Relaxed structures from a DFT study of these cases:
- a Si dangling bond (backed by three Si, a model of the Pb1 centre) with P in place of the Si near the interface of SiO2 on Si(001)
- a Si dangling bond (backed by three Si, a model of the Pb1 centre) near the interface of SiO2 on Si(001)

They can include metastable forms and reference structures, such as a clean host or a free molecule. Learned potentials proposed many of the starting structures, and made any amorphous part.

A periodic cell (H5O86PSi165, charge +2), relaxed in r2SCAN:
257
Lattice="12.1738 0 0 0 12.1738 0 -0.3008 0.1299 29.8115" pbc="T T T"
O 0.967 8.336 0.014
O 5.98 6.099 0.115
O 3.839 1.37 0.241
Si 9.222 11.206 0.172
Si 2.472 8.946 0.382
Si 2.28 0.93 0.526
O 10.257 10.027 0.536
Si 4.497 5.554 0.618
Si 11.726 7.681 0.615
P 7.032 10.547 0.555
Si 5.331 1.891 0.686
Si 11.905 3.915 0.715
Si 7.467 6.675 0.657
Si 9.547 3.288 0.872
O 9.767 0.272 1.038
Si 2.34 10.98 1.692
Si 3.533 7.344 1.832
Si 6.192 0.02 1.907
Si 1.12 2.447 1.946
Si 7.234 8.681 1.916
Si 10.879 9.417 1.944
Si 8.418 4.994 2.018
Si 12.109 5.871 1.991
Si 4.845 3.724 2.064
Si 9.638 1.398 2.22
Si 0.516 10.415 3.144
Si 4.213 11.55 3.121
Si 5.349 8.044 3.215
Si 2.936 3.141 3.301
Si 1.775 6.646 3.253
Si 11.58 1.777 3.429
Si 6.657 4.296 3.401
Si 10.251 5.551 3.384
Si 9.044 9.084 3.37
Si 7.808 0.692 3.463
Si 1.129 8.555 4.549
Si 3.58 1.218 4.551
Si 6.006 6.197 4.63
Si 4.764 9.81 4.639
Si 10.882 3.672 4.694
Si 2.37 4.913 4.723
Si 8.458 10.967 4.697
Si -0.039 12.111 4.717
Si 7.21 2.496 4.799
Si 9.655 7.328 4.783
Si 1.798 0.606 6.001
Si 5.34 1.847 6.028
Si 0.527 4.304 6.044
Si 4.212 5.539 6.026
Si 11.529 7.969 6.025
Si 2.937 9.164 5.972
Si 6.603 10.373 6.022
Si 9.072 3.077 6.085
Si 7.803 6.731 6.071
Si 10.278 11.563 6.057
Si 5.995 0.031 7.389
Si 9.679 1.235 7.41
Si 1.155 2.449 7.365
Si 4.78 3.686 7.388
Si 8.432 4.902 7.428
Si -0.068 6.134 7.399
Si 3.572 7.357 7.379
Si 7.21 8.562 7.421
Si 10.891 9.758 7.427
Si 2.369 10.972 7.386
Si 7.828 0.644 8.742
Si 11.505 1.862 8.747
Si 2.963 3.08 8.742
Si 1.763 6.725 8.749
Si 6.606 4.272 8.767
Si 10.278 5.523 8.756
Si 5.393 7.939 8.774
Si 9.049 9.15 8.777
Si 0.539 10.399 8.763
Si 4.177 11.583 8.754
Si -0.066 0.057 10.122
Si 3.568 1.251 10.104
Si 7.236 2.461 10.127
Si 10.904 3.694 10.114
Si 2.374 4.897 10.116
Si 5.99 6.094 10.139
Si 9.641 7.31 10.137
Si 1.133 8.549 10.092
Si 4.789 9.771 10.122
Si 8.442 11.003 10.107
Si 1.747 0.666 11.491
Si 5.396 1.85 11.458
Si 9.071 3.104 11.473
Si 0.576 4.277 11.482
Si 4.178 5.49 11.526
Si 7.823 6.682 11.517
Si 11.485 7.93 11.461
Si 2.95 9.139 11.454
Si 6.611 10.404 11.47
Si 10.26 11.636 11.461
Si 6.001 0.055 12.841
Si 9.685 1.301 12.833
Si -0.028 6.107 12.81
Si 7.188 8.552 12.788
Si 10.838 9.773 12.762
Si 2.336 10.966 12.777
Si 1.192 2.485 12.905
Si 4.81 3.639 12.863
Si 8.45 4.865 12.923
Si 3.538 7.343 12.854
Si 8.994 9.209 14.128
Si 0.493 10.332 14.106
Si 4.138 11.557 14.145
Si 7.832 0.754 14.174
Si 11.499 1.909 14.223
Si 10.368 5.51 14.201
Si 5.378 7.981 14.184
Si 3.057 3.012 14.303
Si 6.591 4.226 14.292
Si 1.744 6.691 14.266
Si 9.726 7.407 15.425
Si 8.367 11.069 15.445
Si -0.101 12.162 15.434
Si 5.981 6.161 15.498
Si 3.597 1.103 15.647
Si 2.516 4.89 15.619
Si 1.048 8.543 15.555
Si 4.775 9.788 15.556
Si 10.934 3.715 15.655
Si 7.154 2.394 15.766
Si 7.953 6.6 16.677
Si 10.276 11.449 16.743
Si 1.774 0.113 16.83
Si 2.826 9.354 16.843
Si 6.439 10.938 16.802
Si 8.899 3.556 16.91
Si 11.245 8.465 16.916
Si 5.54 1.059 17.026
Si 0.693 4.329 16.959
Si 4.319 5.572 17.041
O 8.304 5.072 17.131
O 10.74 9.964 17.258
O 2.316 10.822 17.328
O 0.406 5.795 17.604
H 4.809 4.337 17.724
H 10.028 0.155 17.914
O 7.855 7.64 17.92
O 1.264 0.778 18.219
O 1.045 3.36 18.22
O 3.067 8.416 18.169
O 6.894 10.168 18.185
O 9.237 3.103 18.442
O 11.334 7.839 18.412
Si 4.148 7.301 18.68
Si 7.034 8.687 18.839
Si 11.719 6.34 18.864
O 10.387 5.452 18.994
O 5.539 8.085 18.959
Si 1.587 2.1 19.081
Si 4.61 1.352 19.236
O 3.2 2.199 19.254
Si 9.678 4.142 19.623
O 4.326 12.02 19.804
O 3.716 6.718 20.147
O 5.637 2.137 20.207
O 0.442 6.335 20.183
O 7.838 8.822 20.222
O 8.4 4.644 20.44
O 0.792 1.977 20.481
O 10.769 3.406 20.517
H 2.131 11.012 20.584
O 6.066 5.722 20.798
O 8.018 1.488 21.103
H 2.423 7.974 21.133
O 8.712 11.155 21.142
Si 3.462 11.386 21.057
O 10.597 0.867 21.18
Si 11.541 2.191 21.224
Si 4.704 6.351 21.409
Si 6.565 2.038 21.534
Si 7.269 4.934 21.536
Si 8.123 9.707 21.554
Si 9.11 0.443 21.685
Si 0.547 6.939 21.68
O 4.208 10.087 21.666
O 1.729 8.03 21.798
O 11.322 7.652 22.044
O 6.729 3.53 22.138
O 3.358 0.346 22.208
O 5.066 7.698 22.208
O 3.996 5.237 22.333
O 6.719 9.825 22.331
O 9.2 9.037 22.531
O 5.871 1.076 22.647
Si 5.232 9.26 22.593
O 0.767 5.665 22.651
O 11.782 2.653 22.752
O 7.783 5.861 22.761
Si 4.343 1.133 23.214
O 3.896 2.679 23.17
O 9.959 4.563 23.209
Si 10.403 8.238 23.223
O 9.01 0.521 23.303
Si 3.867 4.223 23.59
Si 10.989 3.509 23.877
Si 8.958 5.66 23.857
O 9.758 7.037 24.107
Si 1.067 5.299 24.188
O 11.305 9.149 24.222
O 4.967 9.432 24.19
O 2.446 4.489 24.3
O 11.299 0.241 24.463
Si 9.845 0.927 24.619
O 4.254 0.449 24.687
O 5.036 4.5 24.686
O 10.083 2.518 24.773
O -0.106 4.329 24.761
O 1.142 6.664 25.035
O 1.702 11.995 24.968
O 4.793 7.045 25.116
O 8.379 5.13 25.261
Si 5.427 8.498 25.436
O 7.055 8.469 25.579
Si 0.223 12.157 25.605
Si 11.178 9.384 25.828
Si 3.094 12.278 25.76
O 9.105 0.427 25.95
Si 4.938 5.619 25.851
O 9.58 9.44 26.073
O -0.246 10.754 26.306
Si 1.11 7.384 26.476
O 2.251 8.532 26.504
O 0.315 1.319 26.568
O 11.854 8.14 26.641
Si 8.06 9.264 26.578
O 2.917 1.403 26.729
Si 7.738 5.085 26.731
O 3.317 11.013 26.74
O 3.669 5.261 26.769
O 6.267 5.749 26.754
O 7.416 10.743 26.757
O 4.818 8.962 26.869
O 7.457 3.56 27.172
Si 3.33 9.481 27.24
Si 8.23 12.072 27.178
Si 1.561 1.938 27.439
O 1.744 3.557 27.621
O 1.377 6.222 27.603
O 7.233 1.039 27.722
Si 2.467 5.018 27.802
O 8.721 5.871 27.764
O 8.174 8.482 27.993
Si 7.281 2.512 28.371
O 9.18 11.665 28.426
Si 8.736 7.169 28.76
O 3.025 9.379 28.839
O 1.287 1.226 28.882
H -0.154 4.286 29.124
O 5.898 2.614 29.236
O 8.555 2.779 29.334
O 3.156 5.164 29.276
O 10.268 7.422 29.315

A periodic cell (H5O86PSi165), relaxed in HSE06:
257
Lattice="12.1738 0 0 0 12.1738 0 -0.3008 0.1299 29.8115" pbc="T T T"
O 0.965 8.344 0.032
O 5.986 6.111 0.139
Si 9.215 11.221 0.205
O 3.842 1.353 0.261
Si 2.468 8.951 0.416
Si 2.284 0.917 0.569
Si 4.505 5.557 0.646
Si 11.723 7.697 0.65
O 10.272 10.075 0.576
P 7.038 10.547 0.591
Si 5.329 1.877 0.718
Si 7.465 6.682 0.695
Si 11.911 3.916 0.761
Si 9.558 3.307 0.913
O 9.725 0.319 1.032
Si 2.34 10.976 1.703
Si 3.53 7.343 1.834
Si 6.189 0.019 1.935
Si 7.236 8.684 1.946
Si 1.129 2.437 1.963
Si 8.421 5.008 2.049
Si 12.106 5.884 1.997
Si 10.889 9.428 1.969
Si 4.848 3.72 2.067
Si 9.632 1.415 2.245
Si 4.208 11.548 3.144
Si 5.343 8.046 3.231
Si 0.521 10.422 3.173
Si 2.938 3.148 3.317
Si 1.775 6.649 3.269
Si 11.585 1.773 3.441
Si 6.654 4.3 3.415
Si 10.258 5.564 3.403
Si 9.049 9.093 3.391
Si 7.807 0.697 3.486
Si 3.571 1.223 4.552
Si 6.007 6.203 4.632
Si 1.128 8.553 4.55
Si 4.759 9.81 4.648
Si 10.883 3.674 4.688
Si 2.376 4.922 4.724
Si 8.454 10.97 4.707
Si -0.042 12.112 4.73
Si 7.203 2.505 4.808
Si 9.658 7.334 4.795
Si 1.797 0.613 6.008
Si 5.333 1.846 6.03
Si 0.528 4.305 6.041
Si 4.213 5.546 6.031
Si 11.533 7.974 6.034
Si 2.931 9.162 5.979
Si 6.599 10.374 6.03
Si 9.075 3.08 6.084
Si 7.801 6.735 6.075
Si 10.276 11.563 6.067
Si 5.989 0.031 7.385
Si 9.677 1.237 7.405
Si 1.154 2.456 7.36
Si 4.779 3.692 7.38
Si 8.433 4.904 7.421
Si -0.065 6.133 7.392
Si 3.571 7.359 7.379
Si 7.208 8.562 7.42
Si 10.888 9.758 7.43
Si 2.362 10.973 7.381
Si 7.828 0.644 8.735
Si 11.505 1.864 8.74
Si 2.96 3.087 8.735
Si 10.277 5.526 8.748
Si 1.759 6.726 8.746
Si 4.174 11.58 8.748
Si 6.603 4.274 8.759
Si 5.39 7.942 8.771
Si 9.048 9.147 8.776
Si 0.538 10.401 8.761
Si -0.072 0.06 10.115
Si 3.563 1.254 10.087
Si 7.234 2.462 10.114
Si 10.903 3.697 10.102
Si 2.375 4.902 10.11
Si 5.989 6.095 10.13
Si 9.642 7.307 10.134
Si 1.128 8.551 10.088
Si 4.786 9.771 10.114
Si 8.438 11.002 10.098
Si 5.393 1.849 11.442
Si 2.95 9.14 11.438
Si 1.748 0.668 11.477
Si 9.066 3.106 11.459
Si 0.57 4.28 11.469
Si 4.172 5.496 11.515
Si 7.818 6.678 11.503
Si 11.483 7.93 11.452
Si 6.612 10.401 11.455
Si 10.261 11.633 11.45
Si 9.681 1.302 12.816
Si 4.807 3.64 12.844
Si -0.032 6.105 12.802
Si 3.533 7.348 12.845
Si 7.189 8.552 12.775
Si 10.835 9.772 12.758
Si 2.332 10.965 12.758
Si 5.998 12.228 12.821
Si 1.187 2.487 12.888
Si 8.447 4.863 12.912
Si 8.99 9.203 14.103
Si 0.502 10.326 14.08
Si 4.141 11.557 14.116
Si 7.829 0.754 14.154
Si 11.497 1.904 14.205
Si 10.358 5.51 14.176
Si 1.738 6.696 14.24
Si 5.376 7.981 14.151
Si 3.051 3.015 14.282
Si 6.579 4.224 14.272
Si 9.719 7.406 15.413
Si 8.372 11.069 15.422
Si -0.099 12.152 15.409
Si 5.978 6.167 15.476
Si 1.054 8.545 15.546
Si 4.774 9.787 15.527
Si 3.59 1.099 15.615
Si 10.925 3.713 15.63
Si 2.503 4.895 15.596
Si 7.146 2.393 15.744
Si 7.945 6.599 16.634
Si 10.284 11.43 16.71
Si 1.778 0.1 16.796
Si 2.838 9.353 16.802
Si 6.439 10.93 16.755
Si 8.887 3.561 16.877
Si 0.686 4.316 16.926
Si 11.251 8.454 16.867
Si 5.532 1.042 16.991
Si 4.31 5.574 17.001
O 8.297 5.073 17.107
O 10.739 9.95 17.234
O 2.329 10.819 17.303
O 0.401 5.764 17.608
H 4.799 4.348 17.698
H 10.039 0.135 17.883
O 7.85 7.635 17.89
O 3.087 8.42 18.138
O 6.878 10.159 18.148
O 1.272 0.757 18.195
O 1.056 3.334 18.177
O 9.216 3.111 18.417
O 11.335 7.829 18.372
Si 4.156 7.299 18.64
Si 11.703 6.338 18.837
Si 7.033 8.683 18.797
Si 1.587 2.083 19.044
O 10.371 5.456 18.991
O 5.548 8.07 18.95
Si 4.604 1.326 19.208
O 3.198 2.177 19.245
Si 9.663 4.14 19.594
O 4.311 12.01 19.814
O 3.727 6.715 20.116
O 5.639 2.097 20.187
O 0.402 6.337 20.174
O 7.839 8.838 20.183
O 0.776 1.969 20.441
O 8.402 4.634 20.444
O 10.747 3.388 20.484
H 2.119 11.005 20.612
O 6.08 5.733 20.799
O 8.007 1.465 21.127
H 2.409 7.945 21.069
Si 3.453 11.387 21.069
O 10.589 0.862 21.177
Si 11.532 2.187 21.189
O 8.714 11.147 21.157
Si 4.704 6.353 21.379
Si 6.548 2.02 21.521
Si 7.267 4.921 21.529
Si 8.115 9.694 21.527
Si 9.112 0.433 21.697
Si 0.533 6.961 21.652
O 1.716 8.05 21.725
O 4.201 10.099 21.694
O 11.325 7.68 22.047
O 6.707 3.517 22.106
O 3.346 0.349 22.219
O 5.039 7.694 22.2
O 4.002 5.228 22.295
O 6.712 9.8 22.304
O 9.18 9.015 22.508
O 0.773 5.703 22.638
Si 5.226 9.249 22.591
O 5.852 1.081 22.651
O 11.777 2.659 22.715
O 7.772 5.817 22.778
Si 4.329 1.138 23.221
O 3.887 2.684 23.175
O 9.959 4.556 23.215
Si 10.384 8.238 23.217
O 9.033 0.511 23.315
Si 3.87 4.235 23.565
Si 11.002 3.504 23.855
Si 8.954 5.641 23.867
O 9.743 7.027 24.086
Si 1.073 5.318 24.166
O 11.265 9.152 24.227
O 4.987 9.418 24.19
O 2.452 4.515 24.266
O 11.316 0.244 24.484
Si 9.862 0.924 24.632
O 4.241 0.46 24.695
O -0.088 4.328 24.724
O 5.036 4.523 24.656
O 10.108 2.514 24.761
O 1.146 6.668 25.031
O 1.703 11.989 24.99
O 4.789 7.052 25.142
O 8.4 5.125 25.284
Si 5.426 8.502 25.456
O 7.051 8.486 25.613
Si 0.229 12.15 25.633
Si 4.938 5.613 25.848
Si 11.169 9.372 25.837
Si 3.093 12.278 25.779
O 9.126 0.434 25.964
O 9.58 9.42 26.106
O -0.251 10.74 26.308
Si 1.122 7.375 26.478
O 2.254 8.528 26.515
O 0.327 1.3 26.603
O 11.864 8.129 26.629
Si 8.058 9.274 26.615
O 2.919 1.396 26.749
O 6.272 5.742 26.734
O 3.315 11.008 26.745
Si 7.747 5.094 26.753
O 3.678 5.221 26.758
O 7.435 10.763 26.763
O 4.809 8.974 26.878
O 7.461 3.579 27.209
Si 8.25 12.087 27.201
Si 3.321 9.482 27.265
Si 1.571 1.924 27.481
O 1.757 3.545 27.641
O 1.397 6.204 27.584
O 7.267 1.067 27.726
Si 2.487 5.004 27.814
O 8.711 5.906 27.774
O 8.159 8.496 28.025
Si 7.293 2.527 28.411
O 9.179 11.662 28.45
Si 8.731 7.186 28.799
O 1.3 1.213 28.911
O 3.011 9.383 28.852
H -0.169 4.281 29.162
O 5.907 2.589 29.262
O 3.183 5.177 29.27
O 10.259 7.447 29.339
O 8.561 2.816 29.364
